Relaxed structures: P42/mnm RuO2(110) on I41md NbP(101)

4 cells of RuO2(110) on 4 of NbP(101), with [001] along [1-1-1]; the film is strained by +2.8% and −2.0% in the plane and +0.4% along its normal. The learned potential PET-MAD placed the film on the substrate, for up to three pairs of terminations. DFT then relaxed up to 6 Å on each side of the interface, with the rest of the substrate held and the rest of the film rigid, and the same atoms of each slab alone.

The strained slab of P42/mnm RuO2(110) alone (64 O and 32 Ru atoms), relaxed in r2SCAN+rVV10:
96
Lattice="1.6671 5.9381 0 -11.6701 5.9381 0 0 0 25.6" pbc="T T F"
O -4.28 2.29 6.874
O -3.447 5.259 6.875
O -9.7 6.744 6.874
O -8.866 9.713 6.875
O 0.451 2.723 8.01
O -1.926 3.341 8.009
Ru -3.863 3.774 7.956
O -5.801 4.207 8.01
O -8.178 4.825 8.009
Ru -10.115 5.259 7.956
O 1.284 5.692 8.01
O -1.092 6.31 8.009
Ru -3.03 6.744 7.956
O -4.968 7.176 8.01
O -7.344 7.794 8.008
Ru -9.281 8.228 7.956
Ru -1.154 1.547 8.159
Ru -0.321 4.516 8.159
Ru -6.572 6.001 8.159
Ru -5.739 8.97 8.159
O -4.279 2.29 9.271
O -3.446 5.259 9.271
O -9.698 6.743 9.271
O -8.864 9.713 9.271
O -1.155 1.549 10.011
O -0.321 4.518 10.011
O -6.573 6.002 10.011
O -5.739 8.971 10.011
Ru -4.279 2.292 11.194
Ru -0.736 3.033 11.233
O -2.651 3.461 11.212
O -5.073 4.091 11.209
Ru -6.988 4.518 11.233
O -8.903 4.945 11.211
Ru -3.446 5.261 11.193
Ru 0.098 6.002 11.233
O -1.817 6.43 11.212
Ru -9.697 6.745 11.194
O -4.24 7.061 11.209
Ru -6.154 7.487 11.233
O -8.069 7.914 11.211
O -10.492 8.545 11.209
Ru -8.864 9.714 11.193
O -9.658 11.514 11.209
O -1.152 1.548 12.451
O -0.318 4.517 12.451
O -6.57 6.002 12.451
O -5.737 8.971 12.451
O -4.283 2.294 13.149
O -3.449 5.263 13.149
O -9.701 6.747 13.149
O -8.867 9.716 13.149
Ru -1.158 1.55 14.405
O 0.466 2.719 14.389
O -1.946 3.351 14.386
Ru -3.867 3.778 14.375
O -5.786 4.203 14.389
Ru -0.324 4.519 14.405
O -8.198 4.835 14.386
Ru -10.119 5.262 14.375
O 1.299 5.688 14.389
Ru -6.576 6.004 14.405
O -1.113 6.32 14.386
Ru -3.033 6.747 14.375
O -4.953 7.172 14.389
O -7.364 7.804 14.386
Ru -9.285 8.231 14.375
Ru -5.742 8.973 14.405
O -4.282 2.292 15.6
O -3.449 5.261 15.6
O -9.701 6.746 15.6
O -8.867 9.715 15.6
O -1.161 1.548 16.347
O -0.328 4.518 16.347
O -6.58 6.002 16.347
O -5.746 8.971 16.347
Ru -4.288 2.289 17.465
Ru -3.454 5.258 17.465
Ru -9.706 6.742 17.465
Ru -8.873 9.711 17.465
Ru -0.745 3.033 17.644
O -2.685 3.463 17.619
O -5.056 4.084 17.62
Ru -6.997 4.517 17.644
O -8.937 4.948 17.619
Ru 0.088 6.002 17.644
O -1.851 6.433 17.619
O -4.223 7.053 17.62
Ru -6.163 7.486 17.644
O -8.103 7.917 17.619
O -10.474 8.537 17.62
O -9.641 11.506 17.62
O -1.162 1.547 18.74
O -0.329 4.516 18.74
O -6.581 6.001 18.74
O -5.747 8.97 18.74

The interface (32 Nb, 64 O, 32 P and 32 Ru atoms), relaxed in r2SCAN+rVV10:
160
Lattice="1.6671 5.9381 0 -11.6701 5.9381 0 0 0 38.4" pbc="T T F"
Nb -10.003 5.784 6.966
Nb -6.669 5.784 6.966
Nb -3.335 5.784 6.966
Nb 0 5.784 6.966
Nb -3.331 2.273 7.655
Nb 0.003 2.273 7.655
Nb -8.333 8.211 7.655
Nb -4.998 8.211 7.655
P -5 4.182 7.921
P -1.666 4.182 7.921
P -10.002 10.12 7.921
P -6.667 10.12 7.921
P -1.666 1.038 9.013
P -10.002 6.976 9.013
P -6.668 6.976 9.013
P -3.334 6.976 9.013
Nb -6.667 4.625 9.916
Nb -3.333 4.625 9.916
Nb 0.001 4.625 9.916
Nb -8.335 10.563 9.916
Nb 0.002 1.448 10.814
Nb -8.334 7.386 10.814
Nb -5 7.386 10.814
Nb -1.665 7.386 10.814
P -5.002 3.295 11.29
P -1.668 3.295 11.29
P -10.003 9.233 11.29
P -6.669 9.233 11.29
P -10.003 5.968 12.101
P -6.669 5.968 12.101
P -3.334 5.968 12.101
P 0 5.968 12.101
Nb -6.669 3.67 13.165
Nb -3.334 3.67 13.165
Nb 0 3.67 13.165
Nb -8.336 9.608 13.165
Nb 0.002 0.441 13.966
Nb -8.322 6.401 13.986
Nb -5.01 6.415 13.98
Nb -1.679 6.401 13.964
P -9.984 8.209 14.427
P -1.693 2.28 14.484
P -3.34 8.238 14.527
P -6.643 8.252 14.519
P -3.351 5.031 15.273
P -0.009 5.006 15.261
P -8.311 10.959 15.319
P -6.688 5.088 15.369
Nb 0.015 2.642 16.281
Nb -8.358 8.653 16.323
Nb -3.346 2.775 16.409
Nb -4.939 8.76 16.445
Nb -1.722 5.585 17.049
Nb -4.913 5.636 17.142
Nb -10.007 11.384 17.12
Nb -8.426 5.487 17.357
P -10.009 7.268 17.643
P -1.661 1.373 17.694
P -6.631 7.515 17.79
P -3.263 7.419 17.98
P -0.151 4.045 18.131
P -3.285 4.214 18.37
P -8.661 9.768 18.437
P -6.161 4.082 18.577
O -1.599 1.012 19.28
O -7.339 5.058 19.281
O -6.51 8.014 19.34
O -0.68 3.837 19.601
O -5.705 3.458 20.066
O -4.776 6.301 20.548
Ru -3.106 7.476 20.524
Ru -3.857 4.539 20.6
O -3.15 2.687 20.709
O -8.573 7.184 20.728
O -10.989 7.872 20.663
Ru -9.35 9.06 20.66
O -10.181 10.878 20.749
Ru -1.221 2.35 20.817
O -2.276 5.741 20.765
Ru -10.211 6.087 20.817
Ru -6.702 6.62 20.768
Ru -6.028 9.609 20.811
Ru -0.39 5.362 20.857
O -7.792 10.202 20.966
O -1.665 0.895 22.018
O -0.835 3.849 22.019
O -7.104 5.154 21.969
O -6.274 8.123 21.981
O -4.064 4.54 22.608
O -3.233 7.536 22.579
O -10.302 6.056 22.693
O -9.489 9 22.665
Ru -4.465 3.059 23.844
Ru -3.637 6.035 23.833
O -0.11 2.033 23.929
O -2.55 2.664 23.887
O -6.375 3.45 23.906
Ru -0.912 3.841 23.924
O 0.723 5.001 23.927
Ru -7.179 5.243 23.899
O -1.716 5.637 23.881
O -5.543 6.416 23.9
Ru -0.076 6.808 23.925
O -7.981 7.053 23.883
Ru -9.88 7.531 23.891
Ru -6.339 8.209 23.91
O -7.145 10.021 23.879
Ru -9.048 10.475 23.887
O -4.045 4.546 25.126
O -10.296 6.03 25.126
O -3.211 7.515 25.126
O -9.463 8.999 25.126
O -0.924 3.807 25.823
O -7.175 5.291 25.823
O -0.09 6.776 25.823
O -6.342 8.261 25.823
Ru -1.341 2.321 27.05
Ru -0.508 5.291 27.05
Ru -6.76 6.775 27.05
Ru -5.926 9.744 27.05
O -3.261 2.747 27.064
O -5.672 3.379 27.061
Ru -4.05 4.548 27.079
O -2.427 5.716 27.064
Ru -10.302 6.032 27.079
O -4.839 6.348 27.061
O -8.679 7.201 27.064
Ru -3.217 7.517 27.079
O -11.091 7.833 27.061
Ru -9.469 9.002 27.079
O -7.846 10.17 27.064
O -10.257 10.802 27.061
O -0.923 3.805 28.275
O -7.175 5.29 28.275
O -0.09 6.774 28.275
O -6.342 8.259 28.275
O -4.054 4.546 29.021
O -10.306 6.031 29.021
O -3.221 7.515 29.021
O -9.472 9 29.021
Ru -0.929 3.802 30.139
Ru -7.181 5.286 30.139
Ru -0.095 6.771 30.139
Ru -6.347 8.255 30.139
O -0.159 2.007 30.293
O -2.531 2.628 30.294
Ru -4.472 3.061 30.319
O -6.411 3.492 30.293
O 0.674 4.977 30.293
O -1.697 5.597 30.294
Ru -3.638 6.03 30.319
O -5.578 6.461 30.293
O -7.949 7.081 30.294
Ru -9.89 7.515 30.319
O -7.115 10.05 30.294
Ru -9.056 10.484 30.319
O -4.055 4.545 31.415
O -10.307 6.029 31.415
O -3.221 7.514 31.415
O -9.473 8.998 31.415
